Relaxed structures: F-43m BeSe(110) on P63mc GaN(11-20)

3 cells of BeSe(110) on 2 of GaN(11-20), with [001] along [0001]; the film is strained by +0.8% and +0.5% in the plane and −0.1% along its normal. The learned potential PET-MAD placed the film on the substrate, for up to three pairs of terminations. DFT then relaxed up to 6 Å on each side of the interface, with the rest of the substrate held and the rest of the film rigid, and the same atoms of each slab alone.

The interface (30 Be, 48 Ga, 48 N and 30 Se atoms), relaxed in r2SCAN+rVV10:
156
Lattice="5.1828 0 0 0 11.0241 0 0 0 50.4" pbc="T T F"
N 3.25 0.934 7.29
N 0.658 4.575 7.291
N 3.25 6.446 7.29
N 0.658 10.087 7.291
Ga 5.057 0.725 7.518
Ga 2.465 4.783 7.516
Ga 5.057 6.237 7.518
Ga 2.465 10.295 7.516
Ga 2.592 1.857 8.839
Ga 5.181 3.653 8.838
Ga 2.592 7.369 8.839
Ga 5.181 9.165 8.838
N 0.642 1.835 8.877
N 3.233 3.675 8.877
N 0.642 7.347 8.877
N 3.233 9.187 8.877
N 3.223 0.927 10.467
Ga 5.177 0.911 10.494
N 0.632 4.583 10.466
Ga 2.586 4.6 10.494
N 3.223 6.439 10.467
Ga 5.177 6.424 10.494
N 0.632 10.095 10.466
Ga 2.586 10.112 10.494
N 0.639 1.837 12.061
Ga 2.591 1.837 12.061
Ga 0 3.675 12.061
N 3.23 3.675 12.061
N 0.639 7.349 12.061
Ga 2.591 7.349 12.061
Ga 0 9.187 12.061
N 3.23 9.187 12.061
Ga 0 0.919 13.652
N 3.23 0.919 13.652
N 0.639 4.593 13.652
Ga 2.591 4.593 13.652
Ga 0 6.431 13.652
N 3.23 6.431 13.652
N 0.639 10.105 13.652
Ga 2.591 10.105 13.652
N 0.639 1.837 15.244
Ga 2.591 1.837 15.244
Ga 0 3.675 15.244
N 3.23 3.675 15.244
N 0.639 7.349 15.244
Ga 2.591 7.349 15.244
Ga 0 9.187 15.244
N 3.23 9.187 15.244
Ga 0 0.919 16.835
N 3.23 0.919 16.835
N 0.639 4.593 16.835
Ga 2.591 4.593 16.835
Ga 0 6.431 16.835
N 3.23 6.431 16.835
N 0.639 10.105 16.835
Ga 2.591 10.105 16.835
N 0.639 1.837 18.426
Ga 2.591 1.837 18.426
Ga 0 3.675 18.426
N 3.23 3.675 18.426
N 0.639 7.349 18.426
Ga 2.591 7.349 18.426
Ga 0 9.187 18.426
N 3.23 9.187 18.426
N 3.227 0.922 20.017
Ga 5.18 0.934 20.039
N 0.632 4.595 20.017
Ga 2.579 4.605 19.981
N 3.227 6.437 20.026
Ga 5.18 6.426 20.032
N 0.644 10.114 20.012
Ga 2.594 10.115 19.987
N 3.215 3.696 21.518
N 3.24 9.148 21.53
Ga 2.592 1.868 21.609
Ga 5.15 3.668 21.604
Ga 2.601 7.324 21.637
Ga 5.179 9.169 21.556
N 0.629 1.826 21.662
N 0.64 7.333 21.668
N 3.225 0.854 23.141
Ga 2.606 10.105 23.068
N 0.625 4.577 23.204
Ga 2.559 4.568 23.158
N 0.668 10.093 23.189
Ga 5.153 0.922 23.283
Ga 0.008 6.363 23.266
N 3.243 6.419 23.271
N 3.218 3.437 24.405
Ga 0.004 8.937 24.507
N 3.294 9.187 24.563
Ga 2.533 1.809 24.7
Ga 5.019 3.623 24.704
N 0.641 1.819 24.908
Ga 2.647 7.347 24.873
N 0.721 7.243 24.96
Be 3.359 9.743 26.049
Be 0.303 1.73 26.481
Be 0.224 6.625 26.513
Se 3.576 0.714 26.711
Se 4.335 4.738 26.746
Se 3.745 7.952 27.076
Se 1.303 2.538 28.375
Be 2.694 4.46 28.371
Se 1.368 6.291 28.526
Se 1.231 9.91 28.505
Be 2.478 0.683 28.675
Be 2.486 8.128 28.835
Se 3.91 0.744 30.346
Be 0.009 2.58 30.283
Se 3.881 4.39 30.29
Be 0.01 6.21 30.318
Be 0.011 9.933 30.337
Se 3.948 8.083 30.44
Be 2.597 0.731 32.151
Se 1.307 2.57 32.151
Be 2.597 4.406 32.151
Se 1.307 6.244 32.151
Be 2.597 8.081 32.151
Se 1.307 9.919 32.151
Se 3.898 0.732 33.971
Be 0.006 2.568 33.971
Se 3.898 4.407 33.971
Be 0.006 6.243 33.971
Se 3.898 8.082 33.971
Be 0.006 9.918 33.971
Be 2.597 0.731 35.792
Se 1.307 2.57 35.792
Be 2.597 4.406 35.792
Se 1.307 6.244 35.792
Be 2.597 8.081 35.792
Se 1.307 9.919 35.792
Se 3.898 0.732 37.612
Be 0.006 2.568 37.612
Se 3.898 4.407 37.612
Be 0.006 6.243 37.612
Se 3.898 8.082 37.612
Be 0.006 9.918 37.612
Be 2.591 0.731 39.408
Se 1.298 2.568 39.428
Be 2.591 4.406 39.408
Se 1.298 6.243 39.428
Be 2.591 8.08 39.408
Se 1.298 9.918 39.428
Se 3.902 0.73 41.235
Se 3.902 4.405 41.235
Se 3.902 8.079 41.235
Be 0.014 2.567 41.291
Be 0.014 6.242 41.291
Be 0.014 9.917 41.291
Be 2.225 0.729 42.618
Be 2.225 4.403 42.618
Be 2.225 8.078 42.618
Se 1.228 2.566 43.157
Se 1.228 6.24 43.157
Se 1.228 9.915 43.157

The strained slab of F-43m BeSe(110) alone (30 Be and 30 Se atoms), relaxed in r2SCAN+rVV10:
60
Lattice="5.1828 0 0 0 11.0241 0 0 0 30.24" pbc="T T F"
Se 3.78 0.717 6.845
Se 3.78 4.39 6.845
Se 3.78 8.064 6.845
Be 4.779 2.553 7.387
Be 4.777 6.226 7.386
Be 4.778 9.901 7.384
Be 2.565 0.718 8.71
Be 2.565 4.393 8.709
Be 2.564 8.067 8.71
Se 1.272 2.556 8.767
Se 1.271 6.229 8.767
Se 1.27 9.904 8.766
Se 3.852 0.718 10.572
Be 5.144 2.556 10.595
Se 3.851 4.393 10.572
Be 5.144 6.23 10.595
Se 3.85 8.069 10.572
Be 5.144 9.905 10.595
Be 2.56 0.719 12.39
Se 1.27 2.558 12.39
Be 2.56 4.394 12.39
Se 1.27 6.232 12.39
Be 2.56 8.069 12.39
Se 1.27 9.907 12.39
Se 3.861 0.72 14.21
Be 5.152 2.556 14.21
Se 3.861 4.395 14.21
Be 5.152 6.231 14.21
Se 3.861 8.07 14.21
Be 5.152 9.906 14.21
Be 2.56 0.719 16.031
Se 1.27 2.558 16.031
Be 2.56 4.394 16.031
Se 1.27 6.232 16.031
Be 2.56 8.069 16.031
Se 1.27 9.907 16.031
Se 3.861 0.72 17.851
Be 5.152 2.556 17.851
Se 3.861 4.395 17.851
Be 5.152 6.231 17.851
Se 3.861 8.07 17.851
Be 5.152 9.906 17.851
Be 2.553 0.719 19.647
Be 2.553 4.394 19.647
Be 2.553 8.068 19.647
Se 1.261 2.556 19.667
Se 1.261 6.231 19.667
Se 1.261 9.906 19.667
Se 3.865 0.718 21.474
Be 5.16 2.555 21.53
Se 3.865 4.393 21.474
Be 5.16 6.23 21.53
Se 3.865 8.067 21.474
Be 5.16 9.905 21.53
Be 2.187 0.716 22.857
Be 2.187 4.391 22.857
Be 2.187 8.066 22.857
Se 1.191 2.554 23.396
Se 1.191 6.228 23.396
Se 1.191 9.903 23.396
